Relaxed surfaces of SCaV7Sc7O32 (I222)

Miller indices refer to the conventional cell with roughly a = 9.7 Å, b = 9.6 Å, c = 12.2 Å. A slab's termination, or an adsorbate's site, needn't be the most stable one. Unless it was free, the lattice is the bulk crystal's, which may come from another functional.

A (110) slab (2 Ca, 64 O, 2 S, 14 Sc and 14 V atoms), relaxed in r2SCAN with the first 40 atoms held:
96
Lattice="9.1429 0 0 -1.0234 9.0855 0 0 0 27.9654" pbc="T T F"
V 4.6 0.029 12.282
V 1.013 1.21 12.27
O 8.459 1.276 12.263
O 4.329 1.719 12.273
Sc 6.603 2.27 12.282
Sc 3.089 3.453 12.291
O 5.409 4.002 12.3
O 1.157 4.371 12.277
V 8.606 4.511 12.282
O 3.469 5.624 12.307
V 5.152 5.681 12.293
O 8.277 6.178 12.287
Ca 1.52 6.812 12.282
Sc 7.149 7.995 12.272
O 0.121 8.616 12.256
O 5.287 9.034 12.291
O 1.744 1.923 13.628
O 7.893 3.7 13.611
O 5.859 6.581 13.593
O 2.89 8.354 13.638
O 6.258 1.913 14.327
O 3.337 3.716 14.391
O 1.263 6.489 14.527
O 7.509 8.41 14.524
V 5.542 1.103 15.637
S 0 0 15.69
O 3.813 1.118 15.709
O 8.88 1.457 15.684
Sc 2.063 2.308 15.69
Sc 7.567 3.366 15.69
O 0.684 3.914 15.672
V 4.06 4.543 15.69
O 5.76 4.495 15.679
V 0.476 5.631 15.744
O 7.927 5.776 15.673
O 3.822 6.227 15.702
Sc 6.057 6.777 15.69
Sc 2.498 7.896 15.691
O 4.852 8.524 15.708
O 0.453 8.988 15.697
O 1.306 6.588 7.524
O 6.423 2.036 7.632
O 7.345 8.209 7.639
O 3.454 3.866 7.707
O 7.846 5.582 8.637
V 0.482 5.668 8.646
V 5.584 1.111 8.747
O 3.884 1.281 8.684
O 0.811 3.977 8.653
O 4.687 8.435 8.656
V 0.017 0.003 8.8
O 1.748 0.002 8.759
O -0.193 1.717 8.79
S 4.057 4.539 8.844
O 5.547 4.467 8.875
O 3.828 6.015 8.86
Sc 2.046 2.29 8.997
Sc 7.527 3.307 8.986
Sc 6.195 6.926 9.001
Sc 2.438 7.831 8.983
O 3.459 3.876 10.05
O 1.147 6.462 10.002
O 6.282 1.85 10.139
O 7.416 8.292 10.157
O 7.865 3.688 10.948
O 2.874 8.328 10.916
O 1.848 2.036 10.963
O 5.816 6.531 10.952
O 7.507 8.405 16.843
O 6.294 1.979 16.855
O 3.321 3.717 16.966
O 1.208 6.426 17.034
O 1.659 1.95 17.721
O 8.016 3.81 17.695
O 5.938 6.482 17.727
O 2.735 8.292 17.691
Sc 2.998 3.282 19.022
O 3.458 6.047 19.045
Sc 1.53 6.851 19.042
Sc 7.086 7.916 19.02
V 1.023 1.124 19.132
O 4.237 1.613 19.125
V -0.431 4.559 19.108
V 5.109 5.765 19.129
O 0.255 8.519 19.121
O 5.193 8.903 19.095
V 3.48 9.003 19.093
Ca 6.57 2.302 19.15
O 1.33 4.597 19.223
O -0.677 6.273 19.171
O 8.467 1.007 19.283
O 5.042 4.049 19.309
O 1.806 2.037 20.289
O 7.982 3.788 20.341
O 5.966 6.619 20.286
O 2.666 8.195 20.301
